Relaxed structures: Fm-3m NbN(100) on F-43m NbRuSb(100)

4 cells of NbN(100) on 2 of NbRuSb(100), with [01-1] along [001]; the film is strained by −1.3% and −1.3% in the plane and +0.7% along its normal. The learned potential PET-MAD placed the film on the substrate, for up to three pairs of terminations. DFT then relaxed up to 6 Å on each side of the interface, with the rest of the substrate held and the rest of the film rigid, and the same atoms of each slab alone.

The interface (24 N, 40 Nb, 16 Ru and 16 Sb atoms), relaxed in r2SCAN+rVV10:
96
Lattice="4.3486 4.3486 0 -4.3486 4.3486 0 0 0 50.4" pbc="T T F"
Ru 2.177 4.357 6.685
Sb -4.099 4.355 7.713
Sb -0.246 4.354 7.712
Nb 2.177 2.331 8
Nb 2.175 6.369 8.002
Ru 0.002 2.178 9.424
Ru 0.001 6.526 9.424
Nb -4.333 4.349 10.924
Nb -0.014 4.35 10.925
Sb 2.177 2.184 10.975
Sb 2.178 6.516 10.976
Ru -2.174 4.349 12.476
Ru 2.174 4.349 12.476
Sb 0 0 14.013
Nb -2.174 2.174 14.013
Nb 2.174 2.174 14.013
Sb 0 4.349 14.013
Ru 0 2.174 15.551
Ru 0 6.523 15.551
Nb 0 0 17.088
Sb -2.174 2.174 17.088
Sb 2.174 2.174 17.088
Nb 0 4.349 17.088
Ru -2.174 4.349 18.626
Ru 2.174 4.349 18.626
Sb 0 0 20.163
Nb -2.174 2.174 20.163
Nb 2.174 2.174 20.163
Sb 0 4.349 20.163
Ru 0 2.174 21.701
Ru 0 6.523 21.701
Nb 0 0 23.238
Sb -2.174 2.174 23.238
Sb 2.174 2.174 23.238
Nb 0 4.349 23.238
Ru -2.174 4.349 24.776
Ru 2.174 4.349 24.776
Sb -0.001 0.003 26.29
Nb 2.174 2.182 26.329
Sb 0.002 4.347 26.29
Nb 2.175 6.516 26.333
Ru 0.003 6.524 27.844
Ru -0.001 2.175 27.851
Nb -4.252 4.347 29.311
Nb -0.096 4.357 29.308
Sb 2.184 2.356 29.459
Sb 2.167 6.344 29.483
Ru -2.169 4.357 30.727
N 0.03 2.198 32.295
Nb -2.104 2.195 32.532
Nb 2.157 2.226 32.468
Nb -0.088 0.137 32.555
Nb 0.069 4.256 32.581
N 2.167 4.379 32.587
N -2.181 4.392 32.742
N -0.013 6.568 32.667
Nb -0.044 2.238 34.573
N 2.116 2.148 34.659
N 2.116 6.518 34.729
N 0.061 0.077 34.756
N 0.047 4.447 34.774
Nb -0.083 6.628 34.797
Nb 2.227 4.317 34.894
Nb -2.103 4.321 34.955
N 0.072 2.168 36.875
Nb 2.258 2.381 36.92
Nb -2.082 2.39 36.965
Nb -0.122 4.327 37.02
Nb 4.217 4.353 37.03
N 2.046 4.561 37.036
N 0.094 6.512 36.999
N -2.303 4.57 37.067
N 0.012 0.08 39.171
N -2.162 2.254 39.171
Nb 0.012 2.255 39.171
N 2.186 2.254 39.171
Nb -2.162 4.429 39.171
N 0.012 4.429 39.171
Nb 2.186 4.429 39.171
Nb 0.012 6.603 39.171
N 0.017 2.256 41.339
N -2.158 4.431 41.339
N 2.191 4.431 41.339
N 0.017 6.605 41.339
Nb 0.017 0.082 41.54
Nb -2.158 2.257 41.54
Nb 2.191 2.257 41.54
Nb 0.017 4.431 41.54
Nb 0.022 2.254 43.469
Nb -2.153 4.429 43.469
Nb 2.196 4.429 43.469
Nb 0.022 6.603 43.469
N 0.023 0.081 43.757
N -2.152 2.255 43.757
N 2.197 2.255 43.757
N 0.023 4.43 43.757

The slab of F-43m NbRuSb(100) alone (16 Nb, 16 Ru and 16 Sb atoms), relaxed in r2SCAN+rVV10:
48
Lattice="4.3486 4.3486 0 -4.3486 4.3486 0 0 0 38.4" pbc="T T F"
Ru 2.177 4.357 7.256
Sb -4.099 4.355 8.285
Sb -0.246 4.354 8.283
Nb 2.177 2.331 8.572
Nb 2.175 6.369 8.573
Ru 0.002 2.178 9.995
Ru 0.001 6.526 9.996
Sb 2.177 2.184 11.547
Nb -4.333 4.349 11.496
Nb -0.014 4.35 11.497
Sb 2.178 6.516 11.547
Ru -2.174 4.349 13.047
Ru 2.174 4.349 13.047
Sb 0 0 14.585
Nb -2.174 2.174 14.585
Nb 2.174 2.174 14.585
Sb 0 4.349 14.585
Ru 0 2.174 16.122
Ru 0 6.523 16.122
Nb 0 0 17.66
Sb -2.174 2.174 17.66
Sb 2.174 2.174 17.66
Nb 0 4.349 17.66
Ru -2.174 4.349 19.197
Ru 2.174 4.349 19.197
Sb 0 0 20.735
Nb -2.174 2.174 20.735
Nb 2.174 2.174 20.735
Sb 0 4.349 20.735
Ru 0 2.174 22.272
Ru 0 6.523 22.272
Nb 0 0 23.81
Sb -2.174 2.174 23.81
Sb 2.174 2.174 23.81
Nb 0 4.349 23.81
Ru -2.174 4.349 25.347
Ru 2.174 4.349 25.347
Nb 2.174 2.179 26.914
Sb 0.004 4.348 26.853
Sb 4.345 4.347 26.854
Nb 2.174 6.516 26.913
Ru 0 2.173 28.395
Ru 0 6.521 28.396
Nb -4.205 4.347 29.847
Nb -0.143 4.347 29.846
Sb 2.174 2.414 30.091
Sb 2.175 6.279 30.091
Ru -2.175 4.346 31.13

The strained slab of Fm-3m NbN(100) alone (24 N and 24 Nb atoms), relaxed in r2SCAN+rVV10:
48
Lattice="4.3486 4.3486 0 -4.3486 4.3486 0 0 0 25.6" pbc="T T F"
N -0.005 2.094 7.064
N -2.18 4.277 7.064
N 2.169 4.277 7.064
N -0.005 6.442 7.064
Nb -0.006 4.265 7.405
Nb -2.18 6.454 7.405
Nb 2.169 6.454 7.405
Nb -0.006 8.613 7.405
Nb -0.002 2.203 9.376
Nb -2.179 4.169 9.376
Nb 2.17 4.169 9.376
Nb -0.002 6.551 9.376
N -0.004 0.029 9.511
N -0.004 4.377 9.511
N -2.177 6.343 9.51
N 2.172 6.343 9.51
N 0.003 2.21 11.622
N -2.186 4.164 11.623
N 2.162 4.164 11.623
N 0.003 6.558 11.622
Nb -0.013 0.044 11.778
Nb -0.013 4.393 11.778
Nb -2.17 6.33 11.777
Nb 2.178 6.33 11.777
Nb -0.012 2.095 13.903
Nb -2.187 4.269 13.903
N -0.012 4.269 13.903
Nb 2.162 4.269 13.903
N -2.187 6.443 13.903
Nb -0.012 6.443 13.903
N 2.162 6.443 13.903
N -0.012 8.617 13.903
N -0.008 2.096 16.072
N -2.182 4.271 16.072
N 2.167 4.271 16.072
N -0.008 6.445 16.072
Nb -0.008 4.271 16.272
Nb -2.182 6.446 16.272
Nb 2.167 6.446 16.272
Nb -0.008 8.62 16.272
Nb -0.002 2.095 18.201
Nb -2.177 4.269 18.201
Nb 2.172 4.269 18.201
Nb -0.003 6.443 18.201
N -0.002 4.27 18.489
N -2.176 6.444 18.489
N 2.173 6.444 18.489
N -0.002 8.618 18.489
